Relaxed point defects in MgZr6Sn (P-6m2)

Each is one defect in a periodic cell, named by the atoms that it adds and removes. Nearby atoms may have rearranged, and its site needn't be the most stable one. Unless it was free, the lattice is the bulk crystal's, which may come from another functional.

Rh in place of one Mg atom (Mg5RhSn6Zr36), relaxed in r2SCAN:
48
Lattice="0 0 10.3344 9.4941 5.4814 0 -9.4941 5.4814 0" pbc="T T T"
Zr -1.518 2.74 0.002
Zr 1.533 2.766 0.002
Zr 4.799 2.77 0.002
Zr -6.333 5.426 0.002
Zr 6.389 5.447 0.002
Mg -3.164 5.486 0.002
Zr -0.021 5.452 0.002
Mg 3.169 5.48 0.002
Rh -9.115 5.696 0.003
Zr 4.711 8.218 0.002
Zr -1.582 8.291 0.002
Zr 1.614 8.278 0.002
Zr 1.499 0.865 2.541
Zr -3.163 3.649 2.578
Zr 3.153 3.637 2.59
Sn -0.005 3.663 2.59
Sn 6.331 3.655 2.585
Zr -4.768 6.394 2.59
Zr -1.594 6.402 2.585
Zr 1.578 6.399 2.578
Zr 4.747 6.381 2.585
Zr 7.938 6.374 2.571
Sn 3.17 9.127 2.59
Zr -0.005 9.169 2.571
Zr -1.551 2.747 5.169
Zr 1.547 2.743 5.169
Zr -4.781 2.769 5.169
Zr 4.787 2.764 5.169
Zr -6.345 5.45 5.169
Zr 0.008 5.438 5.169
Mg -3.166 5.482 5.169
Mg 3.164 5.48 5.169
Zr 6.337 5.453 5.169
Mg 9.483 5.475 5.169
Zr -1.603 8.243 5.169
Zr 1.604 8.246 5.169
Zr 3.153 3.636 7.748
Sn -0.005 3.663 7.749
Zr -4.769 6.394 7.748
Sn 3.17 9.127 7.749
Zr 1.498 0.865 7.799
Zr -3.163 3.649 7.76
Sn 6.33 3.655 7.753
Zr -1.595 6.402 7.752
Zr 1.578 6.399 7.76
Zr 4.747 6.38 7.752
Zr 7.937 6.374 7.767
Zr -0.005 9.168 7.767

Rh in place of one Zr atom (Mg6RhSn6Zr35), relaxed in r2SCAN:
48
Lattice="0 0 10.3344 9.4941 5.4814 0 -9.4941 5.4814 0" pbc="T T T"
Zr -1.373 2.692 0.001
Zr 0.151 5.334 0.001
Zr 6.325 5.424 0
Mg -9.486 5.482 0.002
Zr -6.269 5.505 0
Mg 3.174 5.486 0.002
Zr -4.732 8.166 0
Zr -1.577 8.233 0
Zr 4.745 8.221 0
Zr 1.634 8.266 0
Rh 1.542 2.771 0.063
Zr 1.564 1.005 2.455
Zr 3.079 3.631 2.451
Zr -3.141 3.646 2.556
Sn 6.305 3.643 2.573
Sn -6.326 3.69 2.573
Sn -0.008 3.666 2.618
Zr -4.718 6.384 2.594
Zr -1.558 6.388 2.555
Zr 1.591 6.433 2.599
Zr 4.727 6.382 2.585
Zr 7.889 6.377 2.599
Zr 0.005 9.169 2.585
Mg 0.018 0.022 5.168
Zr -4.782 2.781 5.168
Zr -1.59 2.762 5.167
Zr 1.555 2.762 5.173
Zr 4.746 2.785 5.168
Zr 6.34 5.431 5.168
Zr -6.362 5.468 5.168
Mg -3.168 5.489 5.166
Zr -0.018 5.487 5.167
Mg 3.16 5.463 5.168
Zr -1.631 8.24 5.168
Zr 1.636 8.248 5.167
Sn -0.006 3.665 7.722
Zr -4.718 6.384 7.74
Zr 1.59 6.43 7.733
Zr 7.891 6.379 7.732
Zr -3.143 3.645 7.776
Sn 6.304 3.643 7.762
Sn -6.326 3.69 7.763
Zr -1.558 6.39 7.776
Zr 4.723 6.381 7.751
Zr 0.004 9.173 7.75
Zr 1.559 1.006 7.887
Zr 3.076 3.635 7.89
Mg -3.102 5.45 10.333

Rh in place of one Sn atom (Mg6RhSn5Zr36), relaxed in r2SCAN:
48
Lattice="0 0 10.3344 9.4941 5.4814 0 -9.4941 5.4814 0" pbc="T T T"
Zr -4.768 2.762 0.011
Zr -1.528 2.772 0.027
Zr 1.502 2.762 0.022
Zr 4.755 2.756 0
Zr -6.347 5.446 0
Zr -0.022 5.402 0.022
Zr 6.338 5.453 0.011
Zr -1.622 8.224 0
Zr 1.6 8.221 0
Zr -1.552 0.914 2.586
Zr -3.149 3.68 2.586
Zr 3.144 3.655 2.586
Sn 6.318 3.653 2.587
Rh 0.501 3.939 2.581
Zr -7.931 6.364 2.585
Zr -4.754 6.361 2.585
Zr -1.619 6.394 2.585
Zr 1.573 6.376 2.586
Zr 4.738 6.39 2.586
Zr -0.033 9.146 2.585
Sn 3.158 9.126 2.587
Zr -1.525 2.774 5.142
Zr 1.504 2.762 5.148
Zr -0.021 5.402 5.148
Zr -4.767 2.761 5.162
Zr 4.757 2.754 5.172
Zr -6.345 5.448 5.171
Mg -3.168 5.478 5.172
Mg 3.174 5.487 5.183
Zr 6.337 5.454 5.162
Mg 9.49 5.48 5.172
Zr -1.619 8.225 5.171
Zr 1.599 8.224 5.172
Zr -1.572 0.934 7.752
Zr -3.141 3.653 7.752
Sn 0.001 3.655 7.753
Zr 3.154 3.65 7.752
Sn 6.328 3.66 7.753
Zr -7.907 6.394 7.752
Zr -4.727 6.377 7.753
Zr -1.58 6.4 7.752
Zr 1.574 6.388 7.752
Zr 4.731 6.386 7.754
Sn 3.169 9.131 7.753
Zr -0.006 9.162 7.753
Mg -3.168 5.477 10.333
Mg 3.172 5.485 10.324
Mg 9.489 5.481 10.333
